Relaxed point defects in CdZn3Sn4N8 (P-4)

Each is one defect in a periodic cell, named by the atoms that it adds and removes. Nearby atoms may have rearranged, and its site needn't be the most stable one. Unless it was free, the lattice is the bulk crystal's, which may come from another functional.

N in place of one Cd atom (Cd3N33Sn16Zn12, charge +1), loosely relaxed in r2SCAN:
64
Lattice="-9.6409 0 0 0 -9.6409 0 -4.8205 -4.8205 9.635" pbc="T T T"
Sn -7.24 -7.284 0.027
Cd -0.008 -4.807 0
Sn -7.3 -2.352 0.003
Sn -2.363 -2.381 0.004
Cd -4.842 -0.031 0.001
Sn -2.543 -7.129 0.206
N -8.42 -8.339 1.303
N -6.071 -6.112 1.288
N -8.381 -3.541 1.307
N -3.55 -3.532 1.275
N -6.109 -1.286 1.314
N -1.255 -1.291 1.315
N -3.586 -8.412 1.357
N -1.256 -6.076 1.357
Sn -7.296 -9.64 2.415
Sn -7.226 -4.825 2.438
Zn -9.625 -2.369 2.436
Zn -4.827 -2.405 2.445
Sn -2.358 -9.678 2.47
Zn -9.627 -7.261 2.478
Zn -4.863 -7.228 2.499
Sn -2.424 -4.765 2.489
N -3.62 -10.857 3.647
N -6.056 -8.449 3.625
N -8.428 -6.029 3.636
N -3.615 -6.033 3.632
N -10.825 -3.587 3.644
N -6.016 -3.614 3.625
N -8.431 -10.858 3.658
N -10.837 -8.438 3.659
Zn -12.011 -12.03 4.783
Sn -9.63 -9.649 4.825
Sn -4.825 -9.619 4.779
Zn -7.241 -7.267 4.789
Zn -12.046 -7.237 4.814
Sn -9.647 -4.83 4.788
Sn -4.825 -4.829 4.787
Zn -7.218 -2.423 4.789
N -6.017 -10.865 6.007
N -10.835 -10.842 6.019
N -8.428 -8.457 6.019
N -3.623 -8.45 5.989
N -10.836 -6.023 5.983
N -6.005 -6.041 5.971
N -3.569 -3.661 5.962
N -8.409 -3.641 5.998
Zn -7.406 -5.076 6.937
Sn -4.604 -11.932 7.029
Sn -9.639 -12.083 7.171
Zn -12.027 -9.598 7.16
Zn -7.202 -9.631 7.175
Sn -9.668 -7.252 7.176
Sn -4.798 -7.219 7.194
Zn -12.033 -4.849 7.181
N -10.921 -13.198 8.327
N -8.289 -10.978 8.32
N -6.101 -8.367 8.32
N -13.176 -6.053 8.287
N -8.363 -6.099 8.326
N -13.145 -10.892 8.359
N -10.954 -8.352 8.352
N -5.733 -13.349 8.678
N -5.116 -14.104 9.321
Cd -9.655 -9.623 9.612

N in place of one Cd atom (Cd3N33Sn16Zn12, charge +3), loosely relaxed in r2SCAN:
64
Lattice="-9.6409 0 0 0 -9.6409 0 -4.8205 -4.8205 9.635" pbc="T T T"
Cd -4.845 -0.042 0.02
Sn -7.25 -7.31 0.076
Sn -2.395 -7.298 0.109
Sn -7.393 -2.297 0.14
N -1.062 -0.905 0.698
N -8.412 -8.386 1.34
N -3.603 -8.382 1.336
N -6.052 -6.105 1.293
N -1.241 -6.129 1.324
N -3.474 -3.446 1.294
N -8.429 -3.574 1.352
N -6.136 -1.248 1.36
Sn -2.353 -9.562 2.43
Sn -2.38 -4.804 2.444
Sn -7.272 -9.588 2.508
Zn -9.591 -7.253 2.462
Zn -4.852 -7.237 2.512
Sn -7.208 -4.856 2.463
Zn -4.814 -2.375 2.459
Zn -9.439 -2.527 2.679
N -3.527 -10.837 3.593
N -3.602 -6.016 3.608
N -10.824 -3.59 3.644
N -6.008 -3.592 3.605
N -8.429 -10.835 3.716
N -6.004 -8.456 3.724
N -10.816 -8.426 3.661
N -8.43 -6.036 3.665
Zn -12.006 -12.019 4.812
Sn -4.769 -9.68 4.844
Zn -7.27 -7.272 4.82
Zn -2.426 -7.214 4.795
Sn -9.627 -4.831 4.825
Sn -4.813 -4.811 4.759
Zn -7.182 -2.424 4.837
Sn -9.662 -9.651 4.873
N -6.049 -5.986 5.946
N -3.584 -3.642 5.942
N -3.591 -8.403 6.046
N -10.895 -6.004 5.997
N -8.417 -3.619 6.024
N -5.952 -10.942 6.062
N -10.86 -10.832 6.079
N -8.466 -8.459 6.074
Zn -7.341 -4.952 7.046
Zn -11.926 -4.641 7.033
Zn -7.211 -9.721 7.144
Sn -4.916 -7.226 7.109
Sn -4.7 -12.153 7.221
Sn -9.624 -12.06 7.22
Zn -12.077 -9.638 7.244
Sn -9.734 -7.236 7.193
N -6.092 -8.421 8.277
N -8.398 -6.091 8.296
N -10.921 -13.212 8.353
N -13.166 -10.967 8.383
N -8.264 -10.987 8.377
N -11.1 -8.233 8.411
N -5.808 -13.656 8.667
N -13.833 -5.747 8.676
N -5.273 -5.124 9.272
Sn -7.237 -7.266 9.503
Cd -4.819 -9.669 9.622
Cd -9.66 -9.596 9.632

N in place of one Cd atom (Cd3N33Sn16Zn12, charge -1), loosely relaxed in r2SCAN:
64
Lattice="-9.6409 0 0 0 -9.6409 0 -4.8205 -4.8205 9.635" pbc="T T T"
Sn -7.292 -7.248 0.022
Cd -4.806 -4.828 0
Sn -2.535 -2.224 0.078
N -9.464 -0.361 0.373
N -9.889 -1.142 1.099
N -3.636 -8.304 1.288
N -6.079 -6.11 1.29
N -1.298 -6.105 1.306
N -8.32 -3.595 1.298
N -3.586 -3.523 1.33
N -6.107 -1.287 1.317
N -8.328 -8.268 1.434
Sn -2.546 -9.735 2.315
Sn -2.429 -4.815 2.45
Sn -7.217 -9.611 2.474
Zn -9.702 -7.265 2.458
Zn -4.848 -7.214 2.483
Sn -7.22 -4.887 2.477
Zn -4.878 -2.434 2.496
Zn -9.383 -2.568 2.64
N -10.945 -8.529 3.551
N -3.637 -6.009 3.646
N -10.835 -3.578 3.605
N -3.678 -10.87 3.654
N -8.392 -10.832 3.695
N -6.006 -8.433 3.679
N -8.478 -6.044 3.654
N -6.063 -3.632 3.669
Zn -2.444 -12.038 4.819
Sn -9.7 -9.65 4.782
Zn -2.47 -7.276 4.788
Zn -7.25 -7.244 4.828
Sn -9.659 -4.824 4.819
Sn -4.84 -4.822 4.841
Zn -7.212 -12.043 4.892
Sn -4.835 -9.653 4.861
N -10.894 -6.039 5.928
N -10.886 -10.835 5.99
N -8.48 -8.458 5.972
N -3.655 -8.444 6.026
N -6.06 -6.027 5.999
N -8.476 -3.609 5.997
N -3.633 -3.609 5.997
N -6.032 -10.827 6.066
Sn -9.706 -7.247 7.133
Sn -4.859 -12.113 7.247
Sn -9.667 -12.03 7.178
Zn -12.095 -9.645 7.186
Zn -7.268 -9.608 7.206
Sn -4.849 -7.192 7.224
Zn -12.082 -4.83 7.151
Zn -7.256 -4.814 7.179
N -13.075 -6.16 8.235
N -10.984 -13.158 8.302
N -6.157 -13.245 8.331
N -8.365 -10.912 8.331
N -10.917 -8.41 8.331
N -8.469 -6.067 8.268
N -13.225 -10.904 8.356
N -6.193 -8.249 8.423
Cd -9.716 -14.424 9.601
Sn -7.223 -12.092 9.618
Cd -4.885 -9.602 9.626
Sn -12.045 -7.236 9.614

N in place of one Cd atom (Cd3N33Sn16Zn12, charge -3), loosely relaxed in r2SCAN:
64
Lattice="-9.6409 0 0 0 -9.6409 0 -4.8205 -4.8205 9.635" pbc="T T T"
N -0.546 -8.641 0.986
N -3.635 -3.567 1.241
N -3.48 -8.383 1.274
N -6.126 -6.203 1.27
N -1.305 -5.992 1.323
N -8.33 -3.576 1.277
N -6.027 -1.359 1.292
N -9.125 -8.212 1.356
N -1.284 -1.516 1.374
Sn -7.268 -9.594 2.293
Sn -2.26 -9.671 2.366
Zn -4.784 -7.277 2.403
Sn -7.195 -4.867 2.41
Sn -2.468 -4.748 2.44
Zn -9.586 -2.454 2.448
Zn -4.791 -2.407 2.461
Zn -9.914 -6.98 2.773
N -8.395 -10.877 3.61
N -3.562 -10.829 3.604
N -5.999 -8.441 3.588
N -3.606 -6.041 3.619
N -6.002 -3.658 3.617
N -10.835 -3.635 3.649
N -8.418 -6.012 3.665
N -10.892 -8.443 3.757
Zn -12.021 -12.033 4.793
Sn -9.581 -9.664 4.789
Sn -4.78 -9.62 4.755
Zn -7.182 -7.283 4.786
Sn -4.807 -4.854 4.808
Sn -9.632 -4.795 4.843
Zn -7.183 -2.4 4.77
Zn -2.446 -7.243 4.867
N -5.981 -10.828 5.921
N -8.382 -3.619 5.948
N -3.568 -3.646 5.935
N -10.786 -10.85 5.98
N -8.392 -8.461 5.984
N -3.625 -8.441 6.014
N -6.006 -6.069 5.971
N -10.811 -6.046 5.983
Sn -4.782 -12.069 7.108
Zn -12.025 -9.664 7.142
Zn -7.173 -9.673 7.145
Zn -7.191 -4.851 7.131
Sn -9.547 -12.042 7.162
Sn -9.617 -7.267 7.168
Sn -4.781 -7.195 7.232
Zn -12.034 -4.839 7.168
N -6.141 -13.161 8.1
N -10.824 -13.225 8.229
N -13.121 -10.951 8.268
N -8.274 -10.923 8.345
N -10.908 -8.397 8.311
N -6.073 -8.402 8.313
N -13.141 -6.05 8.328
N -8.324 -6.119 8.301
Sn -12.116 -12.277 9.609
Sn -7.063 -12.143 9.613
Cd -14.395 -9.696 9.591
Cd -9.676 -9.744 9.599
Sn -7.205 -7.265 9.622
Sn -12.05 -7.207 9.606
Cd -9.619 -4.835 9.628

N in place of one Cd atom (Cd3N33Sn16Zn12, charge +4, atomic moments summing to 0.7 μB), loosely relaxed in r2SCAN:
64
Lattice="-9.6409 0 0 0 -9.6409 0 -4.8205 -4.8205 9.635" pbc="T T T"
Cd -4.836 -0.046 0.013
Sn -2.412 -7.294 0.104
Sn -7.394 -2.325 0.13
N -1.063 -0.892 0.732
N -3.613 -8.382 1.329
N -6.072 -6.131 1.305
N -1.249 -6.132 1.319
N -3.482 -3.458 1.287
N -6.14 -1.257 1.338
N -8.293 -8.25 1.448
N -8.43 -3.588 1.35
Sn -2.368 -9.559 2.429
Sn -2.388 -4.809 2.445
Zn -9.642 -7.215 2.506
Zn -4.833 -7.238 2.514
Sn -7.212 -4.85 2.469
Zn -4.812 -2.391 2.453
Sn -7.206 -9.656 2.57
Zn -9.447 -2.538 2.673
N -3.538 -10.843 3.586
N -3.606 -6.019 3.606
N -10.828 -3.6 3.642
N -6.013 -3.597 3.603
N -8.442 -10.84 3.717
N -10.822 -8.427 3.655
N -5.996 -8.446 3.724
N -8.425 -6.053 3.663
Zn -12.016 -12.026 4.805
Zn -7.262 -7.273 4.847
Zn -2.435 -7.219 4.795
Sn -9.64 -4.844 4.824
Sn -4.816 -4.817 4.756
Zn -7.188 -2.437 4.843
Sn -4.762 -9.686 4.853
Sn -9.67 -9.645 4.876
N -3.595 -3.643 5.936
N -3.597 -8.397 6.039
N -10.9 -6.018 5.999
N -6.046 -5.984 5.952
N -8.419 -3.633 6.012
N -5.969 -10.933 6.058
N -10.868 -10.839 6.065
N -8.465 -8.458 6.068
Zn -11.944 -4.66 7.024
Zn -7.219 -9.708 7.147
Sn -4.915 -7.22 7.114
Zn -7.347 -4.96 7.051
Sn -4.719 -12.156 7.201
Sn -9.62 -12.061 7.197
Zn -12.082 -9.633 7.217
Sn -9.73 -7.243 7.195
N -10.914 -13.231 8.33
N -6.087 -8.413 8.282
N -8.396 -6.097 8.302
N -13.189 -10.951 8.355
N -8.278 -10.982 8.37
N -11.095 -8.256 8.406
N -5.796 -13.621 8.682
N -13.808 -5.743 8.69
N -5.252 -5.102 9.299
Sn -7.232 -7.263 9.509
Sn -12.014 -12.065 9.61
Cd -4.833 -9.669 9.623
Cd -9.653 -9.601 9.625

N in place of one Zn atom (Cd4N33Sn16Zn11, charge +1), loosely relaxed in r2SCAN:
64
Lattice="-9.6409 0 0 0 -9.6409 0 -4.8205 -4.8205 9.635" pbc="T T T"
Sn -7.194 -7.234 -0.001
Cd -9.566 -4.838 0.018
Sn -7.211 -2.421 0.012
N -8.269 -8.442 1.186
N -3.682 -8.392 1.246
N -1.25 -1.346 1.232
N -6.064 -6.081 1.298
N -8.377 -3.55 1.322
N -3.499 -3.589 1.294
N -6.03 -1.333 1.309
N -1.401 -6.516 1.752
Sn -2.512 -9.746 2.246
Sn -7.182 -9.615 2.403
Zn -4.855 -7.206 2.482
Sn -7.204 -4.829 2.483
Zn -9.622 -2.401 2.469
Zn -4.793 -2.431 2.464
Sn -2.437 -4.752 2.591
N -10.712 -7.091 2.907
N -10.765 -8.37 3.145
N -8.44 -10.794 3.589
N -3.549 -10.84 3.628
N -5.989 -8.441 3.638
N -5.991 -3.556 3.626
N -8.265 -5.971 3.749
N -3.68 -5.981 3.685
N -10.788 -3.6 3.676
Sn -9.582 -9.542 4.738
Zn -12.002 -12.029 4.832
Zn -7.217 -12.026 4.789
Sn -4.782 -9.636 4.79
Zn -7.173 -7.218 4.805
Sn -9.557 -4.848 4.8
Sn -4.887 -4.77 4.866
Zn -2.572 -6.991 5.019
N -10.812 -10.733 5.918
N -5.993 -10.83 5.966
N -8.406 -8.42 5.982
N -3.578 -8.43 5.976
N -10.815 -5.995 6.003
N -8.4 -3.582 5.987
N -3.597 -3.592 5.989
N -6.003 -6.029 6.056
Sn -9.592 -11.977 7.109
Zn -7.189 -9.659 7.131
Zn -7.25 -4.833 7.146
Sn -4.812 -12.038 7.172
Zn -12.026 -9.628 7.158
Sn -9.642 -7.248 7.169
Sn -4.795 -7.244 7.201
Zn -12.03 -4.772 7.165
N -10.892 -13.101 8.235
N -6.084 -13.218 8.311
N -13.172 -10.903 8.335
N -8.286 -10.893 8.344
N -6.06 -8.453 8.337
N -10.912 -8.387 8.331
N -13.125 -6.107 8.309
N -8.348 -6.119 8.32
Cd -9.746 -4.849 9.517
Sn -7.271 -12.177 9.606
Cd -9.63 -9.657 9.621
Sn -7.217 -7.292 9.584
Cd -14.414 -4.825 9.623

N in place of one Zn atom (Cd4N33Sn16Zn11, charge +3), loosely relaxed in r2SCAN:
64
Lattice="-9.6409 0 0 0 -9.6409 0 -4.8205 -4.8205 9.635" pbc="T T T"
Cd -4.825 -4.838 0.049
Sn -7.227 -2.434 0.023
Cd -9.642 -4.848 0.054
N -3.577 -8.324 1.253
N -6.147 -6.12 1.336
N -8.389 -3.552 1.32
N -3.464 -3.635 1.347
N -1.254 -1.293 1.286
N -6.121 -1.226 1.313
N -8.798 -8.149 1.521
N -0.972 -6.587 1.494
N -9.948 -7.64 2.103
Sn -2.459 -9.655 2.336
Zn -4.847 -7.227 2.448
Sn -7.26 -9.654 2.533
Sn -7.249 -4.803 2.526
Zn -9.649 -2.429 2.468
Zn -4.787 -2.408 2.489
Sn -2.348 -4.888 2.575
N -10.567 -8.268 3.185
N -8.456 -10.881 3.644
N -3.57 -10.793 3.625
N -6.041 -8.408 3.619
N -3.641 -6.059 3.64
N -5.982 -3.561 3.631
N -10.798 -3.635 3.661
N -8.34 -5.965 3.757
Zn -12.027 -12.036 4.793
Sn -9.562 -9.582 4.772
Sn -4.817 -9.608 4.798
Zn -7.211 -7.183 4.832
Sn -4.832 -4.798 4.823
Zn -7.226 -2.425 4.844
Sn -9.579 -4.829 4.858
Zn -2.506 -7.048 4.964
N -10.853 -10.746 5.918
N -6.022 -10.815 5.96
N -8.414 -8.414 5.997
N -3.589 -8.413 5.968
N -10.831 -6.006 6.028
N -5.99 -6.014 6.03
N -3.576 -3.603 5.962
N -8.448 -3.576 6.064
Sn -4.804 -12.031 7.108
Zn -12.038 -9.597 7.144
Zn -7.206 -9.636 7.147
Zn -7.246 -4.848 7.144
Sn -9.672 -11.976 7.168
Sn -9.639 -7.241 7.2
Sn -4.806 -7.237 7.201
Zn -12.044 -4.782 7.171
N -6.049 -13.215 8.273
N -8.331 -10.87 8.348
N -13.23 -10.843 8.282
N -13.13 -6.085 8.34
N -11.002 -13.101 8.358
N -10.915 -8.39 8.359
N -6.08 -8.415 8.359
N -8.356 -6.095 8.359
Sn -7.244 -12.151 9.52
Cd -4.851 -4.897 9.547
Sn -12.132 -11.911 9.622
Sn -7.232 -7.274 9.634
Cd -9.705 -4.801 9.568

N in place of one Zn atom (Cd4N33Sn16Zn11, charge -1), loosely relaxed in r2SCAN:
64
Lattice="-9.6409 0 0 0 -9.6409 0 -4.8205 -4.8205 9.635" pbc="T T T"
Cd -9.515 -9.545 0.035
Sn -7.314 -7.428 0.039
Sn -2.403 -7.183 0.002
Cd -4.816 -4.847 0.012
Sn -7.173 -2.393 0.011
N -1.478 -5.735 0.995
N -3.548 -8.363 1.282
N -6.132 -6.182 1.262
N -8.318 -3.531 1.293
N -3.599 -3.428 1.292
N -1.206 -1.264 1.253
N -6.074 -1.242 1.319
N -9.083 -7.905 2.263
Sn -2.508 -9.752 2.377
Sn -7.299 -9.539 2.394
Zn -4.825 -7.24 2.441
Sn -7.215 -4.853 2.448
Sn -2.43 -4.752 2.423
Zn -9.595 -2.425 2.445
N -10.283 -7.918 2.5
Zn -4.861 -2.379 2.465
N -8.372 -10.89 3.612
N -10.863 -8.596 3.622
N -6.019 -8.422 3.625
N -3.601 -6.023 3.602
N -10.827 -3.587 3.625
N -5.975 -3.615 3.603
N -3.636 -10.869 3.664
N -8.27 -5.925 3.778
Sn -9.521 -9.702 4.821
Sn -4.831 -9.626 4.81
Zn -7.189 -7.204 4.822
Zn -2.423 -7.195 4.804
Sn -9.597 -4.809 4.784
Sn -4.798 -4.812 4.793
Zn -7.188 -2.451 4.793
Zn -12.026 -2.41 4.813
N -10.824 -6.037 5.942
N -6.004 -10.85 5.996
N -10.825 -10.824 5.955
N -8.387 -8.447 5.99
N -3.576 -8.436 5.971
N -5.966 -5.991 6.01
N -8.415 -3.6 6.001
N -3.586 -3.624 5.978
Sn -9.609 -7.229 7.145
Zn -12.008 -4.824 7.128
Sn -9.642 -12.048 7.154
Sn -4.78 -12.05 7.172
Zn -7.2 -9.651 7.186
Zn -12.004 -9.648 7.152
Sn -4.759 -7.197 7.162
Zn -7.195 -4.793 7.154
N -10.899 -13.209 8.269
N -13.086 -10.953 8.307
N -8.377 -10.909 8.29
N -10.894 -8.36 8.314
N -6.041 -8.352 8.272
N -13.124 -6.07 8.339
N -8.319 -6.088 8.295
N -6.056 -13.176 8.369
Cd -14.338 -9.641 9.576
Sn -7.187 -7.259 9.587
Cd -9.641 -4.825 9.585

N in place of one Zn atom (Cd4N33Sn16Zn11, charge -3), loosely relaxed in r2SCAN:
64
Lattice="-9.6409 0 0 0 -9.6409 0 -4.8205 -4.8205 9.635" pbc="T T T"
Cd -0.218 -4.923 0.072
N -8.151 -8.58 1.009
N -3.493 -8.256 1.23
N -8.438 -3.553 1.248
N -6.096 -6.062 1.278
N -3.615 -3.447 1.295
N -6.076 -1.306 1.276
N -1.302 -1.243 1.276
N -10.221 -6.891 2.087
Sn -2.285 -4.764 2.344
Sn -7.21 -9.622 2.413
Sn -2.488 -9.63 2.432
Zn -4.775 -7.167 2.422
Sn -7.22 -4.76 2.439
Zn -9.666 -2.371 2.447
Zn -4.839 -2.394 2.446
N -9.648 -7.485 2.866
N -3.702 -10.857 3.609
N -8.451 -10.797 3.609
N -6.002 -8.403 3.595
N -3.605 -5.952 3.589
N -6.005 -3.542 3.617
N -10.861 -3.475 3.688
N -11.23 -8.688 3.949
N -8.185 -5.774 3.858
Zn -7.237 -12.029 4.794
Zn -2.445 -11.992 4.821
Sn -9.705 -9.653 4.81
Sn -4.825 -9.614 4.8
Zn -7.222 -7.21 4.783
Zn -2.493 -7.177 4.821
Sn -4.822 -4.79 4.773
Sn -9.652 -4.75 4.772
N -8.465 -8.424 5.941
N -10.869 -5.975 5.948
N -10.878 -10.838 6.038
N -6.046 -10.802 5.977
N -3.681 -8.428 6.036
N -5.996 -6.025 5.964
N -8.449 -3.561 5.968
N -3.629 -3.591 5.977
Zn -7.27 -4.836 7.048
Zn -7.271 -9.618 7.14
Sn -9.679 -7.21 7.115
Zn -12.072 -4.789 7.145
Sn -9.638 -12.03 7.157
Sn -4.849 -12.042 7.157
Zn -12.083 -9.624 7.153
Sn -4.861 -7.216 7.192
N -6.159 -13.266 8.164
N -10.908 -13.181 8.272
N -13.225 -10.874 8.335
N -8.391 -10.881 8.272
N -10.939 -8.351 8.301
N -6.167 -8.336 8.33
N -13.189 -6.088 8.297
N -8.403 -6.061 8.267
Sn -7.047 -11.907 9.547
Cd -9.635 -14.402 9.625
Cd -4.888 -14.411 9.568
Sn -12.023 -12.023 9.579
Cd -9.599 -9.618 9.611
Sn -12.075 -7.216 9.612
Sn -7.297 -7.186 9.615

N in place of one Zn atom (Cd4N33Sn16Zn11, charge +2, atomic moments summing to 0.7 μB), loosely relaxed in r2SCAN:
64
Lattice="-9.6409 0 0 0 -9.6409 0 -4.8205 -4.8205 9.635" pbc="T T T"
Cd -9.586 -9.626 0.02
N -8.272 -8.399 1.233
N -1.252 -1.337 1.24
N -3.674 -8.385 1.254
N -6.058 -6.093 1.289
N -8.396 -3.552 1.306
N -3.51 -3.585 1.285
N -6.049 -1.34 1.304
N -1.36 -6.498 1.747
Sn -2.509 -9.737 2.259
Sn -7.186 -9.62 2.408
Sn -7.156 -4.778 2.404
Zn -4.847 -7.214 2.481
Zn -9.624 -2.39 2.461
Zn -4.793 -2.426 2.451
Sn -2.441 -4.754 2.565
N -10.632 -7.083 2.891
N -10.726 -8.364 3.152
N -8.439 -10.805 3.591
N -3.563 -10.844 3.623
N -5.988 -8.445 3.639
N -6.007 -3.571 3.627
N -3.669 -5.986 3.672
N -10.8 -3.595 3.655
N -8.173 -5.883 3.849
Sn -9.579 -9.56 4.745
Zn -12.017 -12.02 4.829
Zn -7.226 -12.024 4.79
Sn -4.79 -9.647 4.795
Zn -7.14 -7.272 4.847
Sn -9.64 -4.802 4.846
Sn -4.872 -4.775 4.857
Zn -2.592 -7.004 5.019
N -10.815 -10.746 5.92
N -6.002 -10.843 5.963
N -8.412 -8.424 5.98
N -3.589 -8.438 5.979
N -10.832 -6.014 6.006
N -6.017 -6.025 6.034
N -8.401 -3.601 5.981
N -3.597 -3.598 5.982
Sn -9.597 -11.983 7.12
Zn -7.196 -9.67 7.131
Sn -4.816 -12.046 7.168
Zn -12.03 -9.636 7.156
Sn -9.639 -7.253 7.175
Sn -4.811 -7.248 7.199
Zn -12.048 -4.78 7.175
Zn -7.239 -4.828 7.165
N -10.891 -13.124 8.235
N -6.077 -13.223 8.318
N -13.169 -10.918 8.328
N -8.287 -10.908 8.34
N -10.922 -8.386 8.325
N -6.08 -8.449 8.332
N -13.156 -6.098 8.307
N -8.35 -6.114 8.315
Cd -9.736 -4.855 9.532
Sn -7.265 -12.178 9.609
Sn -12.015 -12.069 9.624
Cd -14.396 -9.663 9.62
Cd -9.622 -9.658 9.598
Sn -7.218 -7.279 9.586
Sn -12.046 -7.232 9.625

N in place of one Sn atom (Cd4N33Sn15Zn12, charge +1), loosely relaxed in r2SCAN:
64
Lattice="-9.6409 0 0 0 -9.6409 0 -4.8205 -4.8205 9.635" pbc="T T T"
Cd -0.022 -9.638 0.008
Sn -2.416 -7.256 0.016
Sn -7.227 -7.233 0.002
Cd -4.832 -4.828 0.024
Sn -7.275 -2.37 0.049
N -3.599 -8.41 1.255
N -8.41 -8.331 1.317
N -6.122 -6.097 1.327
N -1.268 -6.076 1.271
N -3.592 -3.513 1.327
N -1.304 -1.289 1.296
N -8.437 -3.483 1.368
N -6.222 -1.216 1.424
Zn -4.823 -7.249 2.433
Sn -2.445 -4.842 2.442
Sn -2.365 -9.589 2.502
Zn -9.693 -7.242 2.511
Sn -7.264 -4.802 2.471
Zn -9.801 -2.447 2.474
Zn -4.86 -2.37 2.479
Sn -7.373 -9.554 2.609
N -3.614 -10.836 3.634
N -10.904 -8.32 3.59
N -3.671 -6.021 3.623
N -6.015 -8.427 3.665
N -8.449 -6.031 3.655
N -10.866 -3.655 3.66
N -6.067 -3.578 3.656
N -8.744 -10.552 4.09
Zn -7.179 -7.184 4.719
Zn -2.412 -2.401 4.703
Sn -4.806 -9.647 4.818
Zn -2.42 -7.265 4.753
Sn -9.664 -4.858 4.838
Sn -4.829 -4.801 4.808
Zn -7.196 -2.488 4.948
N -9.329 -9.906 5.146
N -10.411 -10.546 5.777
N -8.674 -8.855 5.765
N -6.012 -10.861 5.992
N -3.618 -8.438 5.99
N -10.873 -6.069 5.985
N -6.049 -6.022 5.986
N -8.451 -3.648 6.006
N -3.576 -3.599 5.97
Zn -12.02 -9.571 7.128
Sn -9.736 -7.401 7.079
Sn -4.793 -12.07 7.183
Sn -9.586 -12.013 7.159
Zn -7.169 -9.729 7.196
Sn -4.82 -7.223 7.163
Zn -7.267 -4.872 7.187
Zn -12.041 -4.834 7.154
N -8.447 -6.214 8.237
N -6.121 -13.203 8.307
N -10.92 -13.144 8.27
N -13.117 -10.89 8.274
N -8.341 -10.894 8.346
N -6.14 -8.369 8.285
N -13.189 -6.074 8.327
N -10.977 -8.381 8.392
Cd -4.807 -9.627 9.601
Sn -7.276 -7.246 9.618
Cd -9.698 -4.878 9.606

N in place of one Sn atom (Cd4N33Sn15Zn12, charge +3), loosely relaxed in r2SCAN:
64
Lattice="-9.6409 0 0 0 -9.6409 0 -4.8205 -4.8205 9.635" pbc="T T T"
Cd -0.058 -9.608 0.043
Sn -7.389 -2.255 0.17
N -6.06 -6.052 1.243
N -3.571 -8.41 1.276
N -8.361 -8.339 1.293
N -1.273 -6.128 1.301
N -8.388 -3.575 1.334
N -3.537 -3.522 1.308
N -6.079 -1.258 1.346
N -1.215 -1.337 1.352
Sn -2.401 -9.686 2.442
Zn -9.654 -7.243 2.446
Zn -4.815 -7.23 2.409
Sn -7.246 -9.591 2.498
Sn -7.186 -4.832 2.465
Sn -2.387 -4.833 2.452
Zn -4.797 -2.424 2.479
Zn -9.647 -2.412 2.552
N -3.605 -10.874 3.648
N -10.851 -8.434 3.63
N -5.98 -8.393 3.61
N -8.41 -6.076 3.63
N -3.625 -6.027 3.611
N -6.014 -3.608 3.646
N -8.441 -10.83 3.659
N -10.823 -3.691 3.71
Zn -2.596 -7.395 4.612
Zn -7.216 -12.036 4.796
Sn -4.846 -9.669 4.777
Zn -7.186 -7.233 4.848
Sn -9.497 -4.817 4.804
Sn -4.805 -4.816 4.811
Zn -12.033 -2.433 4.811
Sn -9.617 -9.572 4.857
N -8.232 -8.493 5.902
N -10.812 -10.846 5.972
N -6.041 -10.841 5.982
N -3.618 -8.466 5.978
N -5.993 -6.011 5.983
N -8.395 -3.64 6.03
N -3.613 -3.609 5.995
N -10.846 -6.221 6.195
Zn -12.197 -9.852 6.931
N -10.643 -7.049 7.04
Sn -9.639 -12.069 7.168
Sn -4.838 -12.03 7.168
Zn -7.247 -9.626 7.152
Sn -4.852 -7.27 7.159
Zn -7.163 -4.85 7.19
Zn -12.245 -4.661 7.335
N -10.692 -7.853 7.892
N -10.931 -13.202 8.326
N -6.081 -13.169 8.33
N -13.157 -10.886 8.314
N -8.368 -10.912 8.31
N -6.092 -8.408 8.334
N -13.196 -6.109 8.323
N -8.186 -5.947 8.408
Sn -7.246 -12.065 9.629
Sn -12.04 -12.036 9.627
Cd -4.833 -9.671 9.632
Cd -9.54 -9.631 9.632
Sn -7.202 -7.23 9.621
Cd -9.644 -4.89 9.566

N in place of one Sn atom (Cd4N33Sn15Zn12, charge -1), loosely relaxed in r2SCAN:
64
Lattice="-9.6409 0 0 0 -9.6409 0 -4.8205 -4.8205 9.635" pbc="T T T"
Cd -9.494 -9.513 0.015
Cd -4.929 -4.966 0.011
N -6.87 -7.534 1.082
N -3.555 -8.371 1.289
N -6.417 -6.327 1.32
N -1.283 -6.086 1.299
N -3.595 -3.571 1.255
N -8.438 -3.512 1.286
N -6.076 -1.283 1.28
N -1.228 -1.237 1.254
N -8.068 -7.997 1.462
Sn -2.408 -9.655 2.433
Sn -2.418 -4.801 2.441
Zn -4.823 -2.428 2.436
Sn -7.152 -9.694 2.504
Zn -9.661 -7.117 2.505
Sn -7.403 -4.817 2.483
Zn -9.676 -2.394 2.457
Zn -4.706 -7.363 2.581
N -3.629 -10.854 3.619
N -8.455 -10.832 3.61
N -10.816 -8.427 3.574
N -3.646 -6.015 3.607
N -6.058 -3.654 3.554
N -10.854 -3.609 3.641
N -5.998 -8.455 3.694
N -8.499 -6.003 3.749
Zn -2.423 -12.05 4.829
Sn -9.637 -9.614 4.806
Zn -2.404 -7.235 4.782
Sn -4.872 -4.826 4.792
Zn -7.232 -2.423 4.804
Sn -4.799 -9.677 4.878
Zn -7.244 -7.232 4.859
Sn -9.689 -4.783 4.913
N -10.84 -10.81 5.941
N -3.656 -3.644 5.933
N -6.055 -10.884 5.972
N -8.437 -8.447 6.016
N -3.6 -8.396 5.965
N -10.88 -6.086 5.978
N -6.043 -6.018 6.005
N -8.402 -3.581 5.983
Zn -12.077 -4.813 7.127
Sn -9.721 -12.069 7.184
Sn -4.744 -12.026 7.2
Zn -12.061 -9.666 7.156
Zn -7.229 -9.67 7.169
Sn -9.647 -7.228 7.203
Sn -4.826 -7.234 7.182
Zn -7.236 -4.795 7.186
N -10.983 -13.244 8.154
N -13.154 -10.853 8.221
N -8.386 -10.924 8.334
N -6.112 -8.38 8.327
N -13.189 -6.084 8.346
N -8.38 -6.058 8.344
N -6.058 -13.189 8.36
N -10.92 -8.396 8.363
Cd -9.779 -14.313 9.558
Sn -7.23 -12.051 9.62
Cd -14.387 -9.742 9.555
Sn -12.062 -7.24 9.63
Sn -7.238 -7.22 9.609
